Relaxed surfaces of Y15Ge32 (P321)

Miller indices refer to the conventional cell with roughly a = 6.9 Å, c = 25.3 Å. A slab's termination, or an adsorbate's site, needn't be the most stable one. Unless it was free, the lattice is the bulk crystal's, which may come from another functional.

A (0001) slab (32 Ge and 15 Y atoms), relaxed in r2SCAN:
47
Lattice="6.8695 0 0 -3.4348 5.9492 0 0 0 38.0253" pbc="T T F"
Ge 0 3.966 7.691
Ge 0 0 7.808
Ge 3.435 1.983 7.81
Ge 1.132 2.004 8.783
Ge -2.265 3.967 8.783
Ge 1.133 5.927 8.783
Y 2.268 0.061 10.624
Y 5.683 1.934 10.624
Y 2.353 3.954 10.624
Ge 0 0 12.686
Ge 3.435 1.983 12.736
Ge 0.89 2.409 12.739
Ge -1.793 3.974 12.739
Ge 0.904 5.515 12.739
Y -1.13 1.968 14.814
Y 2.295 3.987 14.814
Y -1.166 5.944 14.814
Ge 0 0 16.927
Ge 4.358 0.417 16.915
Ge 1.617 1.966 16.915
Ge 4.329 3.566 16.915
Ge 0 3.966 16.921
Y 2.284 0 19.013
Y -1.142 1.978 19.013
Y 2.293 3.971 19.013
Ge 0 0 21.098
Ge 3.435 1.983 21.105
Ge 0.894 2.383 21.111
Ge -1.818 3.983 21.111
Ge 0.924 5.532 21.111
Y 2.269 0.006 23.211
Y 5.73 1.962 23.211
Y 2.305 3.981 23.211
Ge 0 0 25.339
Ge 4.338 0.434 25.286
Ge 1.641 1.975 25.286
Ge 4.325 3.54 25.286
Ge 0 3.966 25.29
Y -1.081 1.995 27.401
Y 2.248 4.015 27.401
Y -1.166 5.888 27.401
Ge 4.568 0.022 29.243
Ge 1.17 1.982 29.243
Ge 4.566 3.945 29.243
Ge 0 0 30.218
Ge 0 3.966 30.215
Ge 3.435 1.983 30.334

A (11-20) slab (96 Ge and 45 Y atoms), relaxed in r2SCAN with the first 61 atoms held:
141
Lattice="11.8983 0 0 0 25.2528 0 0 0 25.6043" pbc="T T F"
Ge 1.983 2.092 11.085
Ge 5.949 2.085 11.085
Ge 5.949 6.335 11.085
Ge 9.915 6.267 11.085
Ge 1.983 11.28 11.085
Ge 5.949 11.322 11.085
Ge 9.915 11.363 11.085
Ge 1.983 13.89 11.085
Ge 5.949 13.931 11.085
Ge 9.915 13.973 11.085
Ge 5.949 18.917 11.085
Ge 1.983 18.986 11.085
Ge 5.949 23.168 11.085
Ge 9.915 23.161 11.085
Ge 8.33 2.092 11.981
Ge 11.484 2.092 12.01
Ge 0.441 6.267 11.981
Ge 3.53 6.267 11.972
Ge 8.368 18.986 11.972
Ge 11.457 18.986 11.981
Ge 0.414 23.161 12.01
Ge 3.569 23.161 11.981
Ge 3.967 10.333 12.243
Ge 7.943 10.333 12.222
Ge 11.887 10.333 12.224
Ge 0.012 14.92 12.224
Ge 3.955 14.92 12.222
Ge 7.931 14.92 12.243
Ge 3.983 2.092 12.698
Ge 7.927 6.267 12.736
Ge 3.971 18.986 12.736
Ge 7.915 23.161 12.698
Y 5.868 8.317 13.344
Y 9.982 8.317 13.32
Y 1.916 16.936 13.32
Y 6.03 16.936 13.344
Y 1.974 0 13.38
Y 5.949 0 13.364
Y 9.924 0 13.38
Y 1.962 4.189 13.378
Y 5.957 4.189 13.354
Y 9.929 4.189 13.391
Y 1.969 21.063 13.391
Y 5.942 21.063 13.354
Y 9.937 21.063 13.378
Y 1.997 8.317 13.46
Y 9.902 16.936 13.46
Ge 0 2.085 14.52
Ge 7.932 2.092 14.52
Ge 0 6.335 14.52
Ge 3.966 6.267 14.52
Ge 0 11.322 14.52
Ge 7.932 11.28 14.52
Ge 3.966 11.363 14.52
Ge 0 13.931 14.52
Ge 7.932 13.89 14.52
Ge 3.966 13.973 14.52
Ge 0 18.917 14.52
Ge 7.932 18.986 14.52
Ge 0 23.168 14.52
Ge 3.966 23.161 14.52
Ge 7.929 11.354 7.381
Ge 3.969 13.899 7.381
Ge 11.872 11.452 7.999
Ge 0.026 13.801 7.999
Ge 4.007 11.623 8.326
Ge 7.891 13.629 8.326
Ge 1.929 2.088 8.646
Ge 6.051 2.097 8.646
Ge 9.981 6.2 8.644
Ge 5.849 6.26 8.649
Ge 6.05 18.993 8.649
Ge 1.918 19.052 8.644
Ge 5.848 23.156 8.646
Ge 9.969 23.165 8.646
Ge 1.987 10.299 8.741
Ge 6.055 10.369 8.743
Ge 5.843 14.883 8.743
Ge 9.911 14.954 8.741
Ge 9.809 10.397 8.765
Ge 2.089 14.856 8.765
Ge 9.848 2.09 9.747
Ge 2.019 6.321 9.732
Ge 9.879 18.932 9.732
Ge 2.05 23.163 9.747
Y 0 0 9.844
Y 4.014 0.107 9.809
Y 4.001 4.103 9.831
Y 0.014 4.174 9.841
Y 7.874 4.276 9.808
Y 7.956 8.209 9.765
Y 4.064 8.422 9.831
Y 11.783 8.353 9.84
Y 7.835 16.831 9.831
Y 0.115 16.9 9.84
Y 3.943 17.044 9.765
Y 4.025 20.977 9.808
Y 7.897 21.149 9.831
Y 11.884 21.079 9.841
Y 7.884 25.146 9.809
Ge 6.438 6.245 15.402
Ge 9.432 6.234 15.41
Ge 2.466 19.019 15.41
Ge 5.461 19.008 15.402
Ge 2.388 2.089 15.458
Ge 5.573 2.099 15.491
Ge 6.325 23.153 15.491
Ge 9.51 23.164 15.458
Ge 1.988 10.32 15.738
Ge 5.97 10.35 15.703
Ge 9.889 10.349 15.699
Ge 2.01 14.904 15.699
Ge 5.929 14.903 15.703
Ge 9.911 14.932 15.738
Ge 9.904 2.093 16.072
Ge 1.991 6.279 16.121
Ge 9.907 18.974 16.121
Ge 1.994 23.16 16.072
Y 4.084 8.421 16.575
Y 11.761 8.419 16.595
Y 0.137 16.834 16.595
Y 7.814 16.832 16.575
Y 0 0 16.785
Y 11.89 4.215 16.769
Y 7.944 8.361 16.816
Y 3.954 16.892 16.816
Y 0.009 21.038 16.769
Y 3.996 0.028 16.925
Y 4.007 4.178 16.946
Y 7.87 4.223 16.911
Y 4.028 21.03 16.911
Y 7.892 21.075 16.946
Y 7.902 25.225 16.925
Ge 5.835 6.397 17.837
Ge 6.064 18.856 17.837
Ge 1.819 2.113 17.901
Ge 6.024 2.073 17.934
Ge 10.044 6.343 17.853
Ge 1.854 18.91 17.853
Ge 10.079 23.139 17.901
Ge 5.874 23.18 17.934

A (10-10) slab (64 Ge and 30 Y atoms), relaxed in r2SCAN with the first 30 atoms held:
94
Lattice="6.8695 0 0 0 25.2528 0 0 0 26.0869" pbc="T T F"
Y 2.295 0 12.043
Ge 5.048 2.092 12.035
Y 2.306 4.189 12.038
Y 2.235 8.317 11.985
Ge 5.086 18.986 12.047
Y 2.294 21.063 12.031
Ge 0 6.267 12.052
Ge 4.593 10.333 12.051
Ge 0 11.363 12.052
Ge 0 13.973 12.052
Ge 4.572 14.92 12.063
Y 2.375 16.936 12.066
Ge 0 23.161 12.052
Ge 4.331 23.161 12.449
Ge 4.322 6.267 12.488
Ge 0.896 2.092 13.637
Ge 0.887 18.986 13.599
Y 5.73 0 14.044
Ge 3.435 2.092 14.035
Ge 1.651 6.267 14.04
Y 5.81 8.317 14.021
Ge 1.138 10.333 14.024
Ge 3.435 11.28 14.035
Ge 3.435 13.89 14.035
Ge 1.158 14.92 14.036
Ge 3.435 18.986 14.035
Y 5.741 21.063 14.049
Y 5.728 4.189 14.056
Y 5.67 16.936 14.102
Ge 1.614 23.161 14.052
Ge 4.568 2.072 7.83
Ge 4.552 18.963 7.809
Ge 0.2 2.088 7.89
Ge 0.024 14.222 7.894
Ge 4.535 15.051 7.893
Ge 0.185 18.896 7.921
Ge 4.466 23.134 7.898
Ge 4.582 6.261 7.966
Ge 4.648 10.374 8.009
Y 2.387 0.055 8.243
Y 2.41 4.157 8.243
Y 2.337 16.809 8.244
Y 2.63 8.441 8.278
Y 2.382 20.954 8.266
Ge 6.52 11.8 8.535
Ge 0.925 6.305 9.514
Ge 0.976 23.145 9.65
Y 5.714 25.205 9.947
Y 5.725 4.228 9.966
Ge 1.17 10.473 9.98
Ge 3.518 11.389 10.023
Ge 3.514 14.068 9.954
Y 5.762 16.843 9.966
Y 5.7 21.08 9.952
Ge 3.485 2.099 10.101
Ge 3.423 6.327 10.129
Y 5.699 8.33 10.112
Ge 1.152 14.868 10.096
Ge 3.487 18.879 10.098
Ge 3.44 23.15 10.106
Ge 0.945 2.093 10.337
Ge 0.928 18.994 10.374
Ge 4.363 6.259 15.713
Ge 4.38 23.16 15.749
Ge 0.005 2.102 15.981
Ge 0.052 6.374 15.989
Ge 4.587 10.385 15.99
Y 2.264 16.923 15.975
Ge 6.858 18.926 15.958
Ge 0.05 23.154 15.986
Y 2.279 0.048 16.139
Y 2.265 4.173 16.134
Y 2.327 8.41 16.121
Ge 0.079 11.185 16.133
Ge 0.083 13.864 16.064
Ge 4.605 14.78 16.107
Y 2.29 21.025 16.121
Ge 4.411 2.108 16.436
Ge 4.36 18.948 16.572
Ge 3.086 13.453 17.551
Y 5.817 4.298 17.821
Y 5.772 8.444 17.843
Y 6.065 16.812 17.808
Y 5.844 21.095 17.844
Y 5.822 25.198 17.844
Ge 1.213 14.879 18.078
Ge 1.148 18.992 18.121
Ge 1.031 2.119 18.189
Ge 3.619 6.357 18.166
Ge 1.1 10.201 18.194
Ge 3.458 11.031 18.193
Ge 3.634 23.165 18.197
Ge 1.117 6.289 18.277
Ge 1.133 23.181 18.257

A (11-23) slab (128 Ge and 60 Y atoms), relaxed in r2SCAN with the first 69 atoms held:
188
Lattice="11.8983 0 0 5.9492 27.2742 0 0 0 27.7518" pbc="T T F"
Y 5.868 5.549 11.802
Y 9.982 5.558 11.78
Ge 5.949 11.601 11.832
Ge 9.915 11.639 11.847
Ge 13.881 11.563 11.816
Y 1.997 5.505 11.91
Y 7.865 14.837 11.856
Y 11.979 14.828 11.878
Y 5.949 23.818 11.859
Y 9.924 23.812 11.874
Y 13.872 23.812 11.874
Y 3.952 14.784 11.986
Ge 15.881 26.006 12.033
Ge 3.966 3.207 12.116
Ge 11.898 3.271 12.142
Ge 9.92 16.955 12.09
Ge 15.864 21.444 12.139
Ge 11.898 21.451 12.141
Ge 6.39 2.869 12.946
Ge 9.479 2.872 12.938
Ge 6.363 21.095 12.995
Ge 9.518 21.106 12.968
Ge 3.955 12.087 13.259
Ge 7.931 12.079 13.277
Ge 11.91 12.086 13.26
Y 11.906 0.426 13.433
Y 11.891 18.645 13.447
Y 3.98 0.412 13.467
Y 7.911 0.417 13.455
Y 7.918 18.631 13.482
Y 15.886 18.636 13.47
Ge 1.978 2.584 13.645
Ge 13.865 20.835 13.633
Ge 5.949 16.218 13.716
Ge 13.881 16.281 13.741
Ge 7.932 25.318 13.719
Ge 11.898 25.312 13.717
Ge 7.932 7.849 14.01
Ge 3.966 7.925 14.042
Ge 11.898 7.887 14.026
Ge 14.279 24.98 14.549
Ge 8.368 15.946 14.563
Ge 11.457 15.942 14.571
Ge 5.535 24.969 14.576
Ge 1.994 6.542 14.706
Ge 5.937 6.541 14.707
Ge 9.916 6.534 14.724
Y 4.033 4.26 14.96
Y 11.817 4.251 14.982
Ge 3.966 10.342 15.028
Ge 7.932 10.265 14.996
Ge 11.898 10.303 15.012
Y 13.814 13.539 15.037
Y 11.898 22.52 15.039
Y 7.946 4.207 15.09
Y 6.03 13.53 15.059
Y 7.923 22.514 15.054
Y 15.874 22.514 15.054
Y 9.902 13.486 15.166
Ge 9.932 24.709 15.213
Ge 9.915 1.91 15.297
Ge 5.949 1.973 15.322
Ge 3.971 15.657 15.27
Ge 9.915 20.147 15.319
Ge 5.949 20.153 15.321
Ge 0.441 1.571 16.126
Ge 3.53 1.574 16.118
Ge 15.467 19.808 16.148
Ge 12.313 19.797 16.175
Ge 3.96 10.805 7.545
Ge 11.892 10.838 7.621
Ge 7.929 10.938 7.604
Ge 7.919 0.065 8.221
Ge 7.903 18.328 8.245
Ge 11.947 0.247 8.289
Ge 13.874 9.337 8.253
Ge 5.991 9.485 8.292
Ge 9.863 9.494 8.323
Ge 11.933 18.333 8.261
Ge 3.949 13.322 8.546
Ge 7.935 13.445 8.641
Ge 11.89 13.39 8.615
Ge 5.951 5.03 8.825
Ge 9.9 5.023 8.79
Y 7.923 7.206 8.843
Y 13.763 15.92 8.766
Y 6.084 15.969 8.77
Y 9.883 16.082 8.846
Ge 5.945 22.968 8.821
Ge 9.874 22.956 8.773
Y 7.865 25.139 8.77
Y 11.886 25.184 8.782
Y 4.126 7.347 8.885
Y 11.728 7.337 8.871
Y 15.951 25.307 8.873
Ge 3.937 17.956 9.147
Ge 9.871 27.201 9.158
Ge 3.776 4.225 9.668
Ge 12.058 4.231 9.695
Ge 15.651 22.37 9.744
Ge 12.049 22.375 9.793
Y 9.946 19.948 10.009
Y 5.966 1.819 10.138
Y 9.941 1.824 10.06
Ge 7.937 4.082 10.06
Ge 5.897 13.379 10.142
Y 5.94 19.971 10.146
Y 1.952 1.839 10.215
Ge 9.923 13.408 10.164
Ge 13.91 13.354 10.151
Y 13.844 19.947 10.234
Ge 7.928 22.218 10.165
Ge 11.89 17.533 10.564
Ge 7.935 17.612 10.597
Ge 5.975 26.719 10.59
Ge 13.892 26.797 10.614
Ge 5.956 9.234 10.827
Ge 13.878 9.217 10.785
Ge 9.901 9.255 10.852
Ge 5.524 17.275 11.38
Ge 14.3 17.269 11.37
Ge 11.488 26.302 11.389
Ge 8.372 26.355 11.359
Ge 3.946 7.92 11.635
Ge 7.934 7.913 11.603
Ge 11.908 7.918 11.618
Y 11.932 26.44 16.544
Ge 5.99 10.654 16.568
Ge 9.957 10.683 16.581
Ge 13.943 10.656 16.568
Y 5.992 17.44 16.571
Y 13.876 17.37 16.619
Y 7.906 26.364 16.586
Y 9.976 17.387 16.66
Y 15.886 26.395 16.653
Ge 7.992 14.983 16.858
Ge 11.894 14.98 16.864
Ge 13.96 23.945 16.857
Ge 5.896 24.025 16.888
Ge 1.856 6.235 17.171
Ge 5.855 6.205 17.19
Ge 9.795 6.21 17.209
Ge 5.582 14.74 17.746
Ge 8.249 23.618 17.75
Ge 11.578 23.725 17.736
Ge 14.33 14.7 17.751
Ge 7.829 4.927 18.039
Ge 3.854 5.021 18.007
Ge 11.785 4.994 18.009
Ge 5.349 8.529 18.013
Ge 9.298 8.553 18.008
Ge 13.27 8.573 17.982
Y 5.848 2.85 18.101
Y 9.868 2.847 18.072
Y 1.923 2.912 18.237
Y 12.13 12.401 18.25
Y 6.086 21.253 18.243
Ge 7.928 0.626 18.319
Y 7.794 12.425 18.264
Y 13.818 21.282 18.27
Ge 3.977 0.445 18.357
Ge 7.978 18.949 18.352
Y 9.945 21.23 18.402
Ge 11.86 0.658 18.528
Ge 9.957 14.425 18.459
Ge 15.9 23.42 18.5
Y 4.016 12.38 18.576
Ge 11.91 18.928 18.57
Ge 15.907 19.12 18.592
Ge 7.289 9.642 18.928
Ge 11.241 9.666 18.909
Ge 3.339 9.561 18.979
Y 7.84 16.103 19.584
Y 12.069 16.08 19.615
Y 6.131 25.107 19.618
Y 13.707 25.103 19.565
Ge 9.847 0.012 19.84
Y 4.01 16.062 19.82
Ge 6.004 18.337 19.792
Ge 9.901 18.261 19.846
Y 9.916 25.029 19.762
Ge 2.015 0.251 19.914
Ge 5.97 0.253 19.875
Ge 13.936 18.336 19.855
Ge 13.852 13.837 20.106
Ge 6.071 13.859 20.102
Ge 7.89 22.802 20.096
Ge 11.971 22.806 20.051

A (21-30) slab (160 Ge and 75 Y atoms), relaxed in r2SCAN with the first 96 atoms held:
235
Lattice="18.175 0 0 0 25.2528 0 0 0 28.0419" pbc="T T F"
Ge 2.65 6.267 11.812
Ge 2.686 23.161 11.828
Ge 9.088 6.267 12.147
Y 15.222 8.317 12.106
Ge 9.088 11.363 12.147
Ge 9.088 13.973 12.147
Ge 3.02 14.92 12.138
Ge 9.088 23.161 12.147
Y 15.154 0 12.154
Y 15.156 4.189 12.166
Ge 3.028 10.333 12.16
Y 15.116 16.936 12.228
Y 15.166 21.063 12.155
Ge 2.957 2.092 12.611
Ge 2.938 18.986 12.645
Ge 7.361 2.092 12.727
Ge 7.4 18.986 12.726
Y 0.81 16.936 12.83
Y 0.856 0 12.9
Ge 12.982 2.092 12.897
Y 0.844 4.189 12.896
Ge 6.936 10.333 12.891
Ge 12.982 11.28 12.897
Ge 12.982 13.89 12.897
Ge 6.92 14.92 12.909
Ge 12.982 18.986 12.897
Y 0.849 21.063 12.91
Y 0.863 8.317 12.983
Ge 10.433 18.986 13.319
Ge 10.453 2.092 13.352
Ge 6.823 6.267 13.393
Ge 6.819 23.161 13.354
Ge 11.298 6.267 13.485
Ge 11.267 23.161 13.509
Y 4.762 0 13.636
Ge 16.877 2.085 13.646
Y 4.771 4.189 13.628
Ge 16.877 6.335 13.646
Y 4.687 8.317 13.601
Ge 10.808 10.333 13.639
Ge 16.877 11.322 13.646
Ge 16.877 13.931 13.646
Ge 10.831 14.92 13.643
Y 4.845 16.936 13.631
Ge 16.877 18.917 13.646
Y 4.757 21.063 13.625
Ge 16.877 23.168 13.646
Ge 14.334 6.267 14.061
Ge 14.37 23.161 14.076
Y 8.663 0 14.403
Y 8.665 4.189 14.415
Ge 2.596 6.267 14.396
Y 8.731 8.317 14.355
Ge 14.712 10.333 14.409
Ge 2.596 11.363 14.396
Ge 2.596 13.973 14.396
Ge 14.704 14.92 14.387
Y 8.675 21.063 14.403
Ge 2.596 23.161 14.396
Y 8.625 16.936 14.477
Ge 14.641 2.092 14.859
Ge 14.622 18.986 14.894
Ge 0.87 2.092 14.976
Ge 0.909 18.986 14.975
Y 12.539 0 15.149
Ge 6.491 2.092 15.145
Y 12.528 4.189 15.145
Ge 0.445 10.333 15.14
Ge 6.491 11.28 15.145
Ge 6.491 13.89 15.145
Y 12.494 16.936 15.079
Ge 6.491 18.986 15.145
Y 12.547 8.317 15.232
Ge 0.429 14.92 15.158
Y 12.533 21.063 15.159
Ge 3.962 2.092 15.601
Ge 0.332 6.267 15.641
Ge 3.941 18.986 15.567
Ge 0.328 23.161 15.602
Ge 4.807 6.267 15.734
Y 16.37 8.317 15.849
Ge 4.776 23.161 15.757
Y 16.446 0 15.884
Ge 10.386 2.085 15.895
Y 16.455 4.189 15.876
Ge 10.386 6.335 15.895
Ge 4.317 10.333 15.887
Ge 10.386 11.322 15.895
Ge 10.386 13.931 15.895
Ge 4.34 14.92 15.891
Y 16.529 16.936 15.88
Ge 10.386 18.917 15.895
Y 16.441 21.063 15.873
Ge 10.386 23.168 15.895
Ge 7.843 6.267 16.309
Ge 7.879 23.161 16.325
Ge 3.813 13.889 7.572
Ge 1.577 2.12 8.24
Ge 7.853 11.288 8.203
Ge 1.613 10.266 8.326
Ge 1.685 14.986 8.278
Ge 3.647 11.549 8.423
Ge 1.638 18.99 8.351
Ge 5.705 2.099 9.014
Ge 5.553 6.237 8.979
Ge 11.732 11.198 9.05
Ge 5.722 18.988 9.044
Ge 5.511 23.145 8.964
Ge 5.707 10.363 9.124
Ge 7.638 13.567 9.1
Ge 5.564 14.875 9.11
Y 17.805 0.054 9.233
Y 17.79 4.155 9.215
Y 17.908 16.782 9.222
Y 17.725 20.952 9.181
Y 17.619 8.63 9.253
Ge 1.45 6.399 9.389
Ge 1.51 23.125 9.415
Ge 15.602 6.336 9.665
Ge 15.682 11.113 9.664
Ge 15.718 13.833 9.659
Ge 15.6 23.25 9.659
Y 3.484 0.107 9.767
Y 3.474 4.128 9.781
Ge 9.586 6.191 9.765
Y 3.572 8.43 9.825
Ge 9.579 14.904 9.829
Y 3.48 17.003 9.809
Y 3.487 20.927 9.83
Ge 9.579 23.162 9.763
Ge 9.497 10.384 9.892
Ge 11.633 13.503 9.901
Ge 16.087 18.902 10.38
Ge 13.481 19.003 10.45
Ge 13.473 2.094 10.528
Y 7.322 4.267 10.529
Y 7.431 8.223 10.481
Y 7.318 16.843 10.541
Y 7.32 25.153 10.524
Ge 13.486 10.328 10.643
Ge 1.323 11.339 10.604
Ge 1.312 14.043 10.557
Ge 13.576 14.822 10.59
Y 7.339 21.137 10.556
Ge 1.319 2.103 10.691
Ge 1.148 18.932 10.765
Ge 9.385 18.946 10.814
Ge 9.332 2.075 10.852
Ge 16.965 2.095 11.088
Ge 13.469 6.27 11.087
Ge 13.482 23.157 11.072
Ge 17.611 6.293 11.198
Y 11.246 8.326 11.225
Ge 17.571 23.095 11.216
Y 11.331 4.218 11.309
Y 11.407 16.847 11.311
Y 11.319 21.111 11.288
Y 11.323 25.207 11.313
Ge 5.22 2.099 11.387
Ge 5.17 6.323 11.387
Ge 5.198 11.316 11.41
Ge 5.187 13.904 11.411
Ge 17.254 14.85 11.393
Ge 5.223 18.947 11.424
Ge 5.162 23.149 11.368
Ge 17.319 10.416 11.462
Y 2.118 16.858 16.545
Ge 14.205 6.238 16.641
Y 2.248 8.344 16.553
Y 2.222 21.068 16.649
Y 2.241 4.19 16.699
Ge 8.199 10.348 16.673
Ge 14.258 11.181 16.747
Ge 14.282 13.978 16.689
Ge 8.234 14.879 16.708
Ge 14.213 23.191 16.654
Y 2.247 25.225 16.727
Ge 8.12 2.089 17.033
Ge 8.137 18.985 17.082
Ge 12.592 2.091 17.245
Y 6.147 16.806 17.159
Ge 12.603 19.068 17.247
Ge 0.035 2.079 17.331
Ge 12.126 14.929 17.441
Ge 0.057 19.029 17.372
Y 6.036 4.257 17.501
Y 6.122 8.361 17.512
Ge 12.067 10.25 17.518
Ge 0.117 10.944 17.525
Y 5.994 21.049 17.476
Y 6.017 25.192 17.483
Ge 0.081 14.366 17.632
Ge 15.613 19.028 17.832
Ge 11.991 23.184 17.835
Ge 15.73 2.083 17.909
Ge 11.993 6.244 17.901
Y 9.842 8.374 17.926
Ge 16.318 6.181 17.973
Y 10.092 16.83 17.956
Ge 16.317 23.153 18.016
Y 9.929 4.202 18.098
Y 9.921 21.071 18.093
Y 9.905 25.236 18.113
Ge 4.041 2.098 18.18
Ge 3.905 6.341 18.209
Ge 16.024 10.261 18.233
Ge 15.91 15.056 18.208
Ge 4.076 18.687 18.165
Ge 3.88 23.094 18.229
Ge 4.019 10.099 18.408
Ge 1.335 6.289 18.478
Ge 4.049 15.547 18.523
Ge 1.31 23.123 18.536
Y 13.99 8.312 18.729
Ge 7.921 6.303 18.842
Ge 7.856 23.134 18.843
Y 13.718 16.972 18.917
Y 13.856 0.017 19.006
Y 13.854 4.16 19.029
Y 13.826 21.095 18.997
Ge 1.736 9.992 19.137
Ge 1.757 2.082 19.152
Ge 1.778 18.473 19.204
Ge 1.7 15.596 19.275
Ge 11.523 2.084 19.517
Y 17.64 4.128 19.529
Y 17.634 8.282 19.549
Y 17.441 17.039 19.477
Ge 11.458 18.95 19.502
Y 17.657 0.054 19.557
Y 17.558 20.977 19.552
Ge 15.505 19.005 20.345
Ge 15.654 2.069 20.386
Ge 15.576 6.296 20.36
Ge 15.598 23.194 20.386

A (11-21) slab (128 Ge and 60 Y atoms), relaxed in r2SCAN with the first 106 atoms held:
188
Lattice="11.8983 0 0 5.9492 25.4853 0 0 0 31.2989" pbc="T T F"
Y 1.962 3.379 12.019
Y 5.957 3.382 11.995
Y 9.929 3.377 12.031
Ge 3.955 14.168 12.319
Ge 7.931 14.165 12.34
Ge 11.91 14.168 12.321
Ge 5.949 22.494 12.304
Ge 9.915 22.487 12.303
Y 5.868 7.473 12.541
Y 9.982 7.476 12.517
Ge 8.368 18.23 12.62
Ge 11.457 18.229 12.628
Y 1.997 7.458 12.656
Ge 7.932 1.147 12.867
Ge 11.898 1.14 12.866
Ge 12.313 22.362 13.219
Ge 15.467 22.366 13.191
Ge 3.966 5.284 13.429
Ge 11.898 5.352 13.439
Ge 15.87 18.127 13.376
Y 6.03 16.014 13.702
Y 13.814 16.018 13.679
Ge 2.381 1.026 13.755
Ge 5.535 1.022 13.783
Y 9.902 15.999 13.818
Ge 7.915 22.269 13.902
Ge 3.966 10.333 14.116
Ge 7.932 10.251 14.105
Ge 11.898 10.292 14.111
Ge 6.39 5.163 14.318
Ge 9.479 5.165 14.309
Y 5.942 20.102 14.269
Y 9.937 20.099 14.293
Y 13.868 20.097 14.306
Ge 9.932 0.93 14.466
Ge 7.932 12.838 14.457
Ge 3.966 12.919 14.468
Ge 11.898 12.878 14.462
Y 5.949 24.252 14.843
Y 9.924 24.25 14.859
Y 13.872 24.25 14.859
Ge 1.978 5.062 15.065
Ge 5.937 9.159 15.106
Ge 9.916 9.156 15.125
Ge 13.892 9.159 15.105
Ge 11.898 17.819 15.134
Ge 7.932 17.887 15.144
Y 3.98 2.914 15.435
Y 7.911 2.916 15.422
Y 11.906 2.919 15.398
Ge 5.961 13.705 15.725
Ge 9.905 13.705 15.723
Ge 13.88 13.702 15.743
Ge 11.898 22.031 15.707
Ge 15.864 22.024 15.706
Y 4.033 7.014 15.921
Y 11.817 7.01 15.944
Ge 5.508 17.766 16.032
Ge 14.317 17.767 16.023
Y 7.946 6.995 16.059
Ge 1.983 0.684 16.27
Ge 5.949 0.677 16.269
Ge 6.363 21.899 16.623
Ge 9.518 21.903 16.594
Ge 9.915 4.821 16.833
Ge 5.949 4.889 16.842
Ge 9.92 17.664 16.78
Y 7.865 15.555 17.082
Y 11.979 15.551 17.106
Ge 8.33 0.563 17.158
Ge 11.484 0.559 17.187
Y 3.952 15.536 17.221
Ge 13.865 21.806 17.305
Ge 5.949 9.83 17.514
Ge 13.881 9.788 17.508
Ge 9.915 9.87 17.52
Ge 3.53 4.702 17.712
Ge 12.339 4.7 17.721
Y 7.918 19.635 17.709
Y 11.891 19.64 17.672
Y 15.886 19.636 17.696
Ge 3.983 0.467 17.869
Ge 5.949 12.415 17.866
Ge 13.881 12.375 17.86
Ge 9.915 12.456 17.871
Y 11.898 23.789 18.247
Y 7.923 23.787 18.262
Y 15.874 23.787 18.262
Ge 7.927 4.599 18.469
Ge 3.967 8.694 18.528
Ge 7.943 8.696 18.508
Ge 11.887 8.696 18.51
Ge 5.949 17.356 18.538
Ge 13.881 17.424 18.547
Y 1.962 2.453 18.825
Y 5.957 2.457 18.802
Y 9.929 2.452 18.838
Ge 3.955 13.242 19.126
Ge 7.931 13.239 19.146
Ge 11.91 13.242 19.128
Ge 5.949 21.568 19.111
Ge 9.915 21.561 19.11
Y 5.868 6.547 19.347
Y 9.982 6.551 19.324
Ge 8.368 17.304 19.426
Ge 11.457 17.303 19.435
Ge 7.947 13.236 8.537
Ge 3.962 13.17 8.571
Ge 11.922 13.231 8.563
Ge 5.928 14.599 9.032
Ge 9.93 14.647 9.045
Ge 13.914 14.63 9.015
Ge 6.012 18.681 9.325
Ge 13.868 18.737 9.333
Ge 5.879 22.811 9.885
Ge 9.929 22.801 9.886
Y 7.861 16.394 10.239
Y 11.985 16.446 10.222
Y 3.966 16.543 10.169
Ge 9.888 18.516 10.326
Ge 7.924 1.473 10.454
Ge 11.941 1.508 10.457
Ge 5.948 10.581 10.544
Ge 9.919 10.596 10.513
Ge 13.881 10.59 10.499
Y 15.925 20.481 10.793
Y 7.884 20.633 10.8
Y 11.9 20.572 10.792
Ge 13.948 22.657 10.914
Ge 3.944 5.553 11.014
Ge 11.907 5.563 11.017
Ge 5.947 13.11 11.197
Ge 9.915 13.138 11.194
Ge 13.88 13.097 11.174
Y 7.882 24.649 11.339
Y 11.913 24.715 11.35
Y 15.913 24.816 11.366
Ge 3.941 1.302 11.463
Ge 3.942 9.614 11.713
Ge 7.936 9.565 11.693
Ge 11.919 9.601 11.697
Ge 5.968 18.302 11.738
Ge 13.882 18.277 11.738
Ge 7.933 5.482 11.997
Y 1.992 6.56 19.488
Ge 7.994 0.211 19.687
Ge 11.872 0.187 19.689
Ge 15.501 21.413 20.043
Ge 12.234 21.4 20.068
Ge 3.933 4.276 20.214
Ge 11.93 4.343 20.222
Ge 15.86 17.167 20.205
Y 6.059 15 20.32
Y 13.775 15.02 20.299
Y 9.897 15.008 20.53
Ge 2.313 0.071 20.618
Ge 5.671 0.058 20.635
Ge 7.929 21.311 20.729
Ge 11.892 8.85 21.04
Ge 7.933 9.148 21.006
Ge 3.979 8.825 21.053
Y 5.955 19.131 21.064
Ge 9.565 4.147 21.175
Ge 6.276 4.154 21.191
Y 9.966 19.125 21.159
Y 13.835 19.134 21.206
Ge 15.882 25.435 21.337
Y 5.953 23.281 21.664
Y 9.949 23.309 21.721
Y 13.855 23.268 21.734
Ge 11.981 16.827 21.841
Ge 7.819 16.866 21.843
Ge 1.993 4.055 21.876
Ge 6.039 7.907 22.039
Ge 9.834 7.914 22.024
Y 11.917 1.931 22.204
Ge 1.983 7.906 22.192
Y 4.009 1.887 22.317
Y 7.883 1.921 22.3
Ge 15.988 21.049 22.472
Ge 11.828 21.095 22.498
Y 4.11 5.928 22.656
Y 11.745 5.943 22.682
Y 7.958 5.876 22.921
Ge 7.813 25.194 23.056
Ge 11.967 25.17 23.064
Ge 5.869 3.805 23.642
Ge 10.026 3.763 23.62
